Relaxed crystal structures

MnCo5 (Cmmm), relaxed in r2SCAN:
{"group": "Cmmm", "cell": {"a": 8.498, "b": 4.004, "c": 4.006}, "sites": [["Mn", "2a", 0, 0, 0], ["Co", "4g", 0.3322, 0, 0], ["Co", "2c", 0.5, 0, 0.5], ["Co", "4h", 0.1705, 0, 0.5]]}
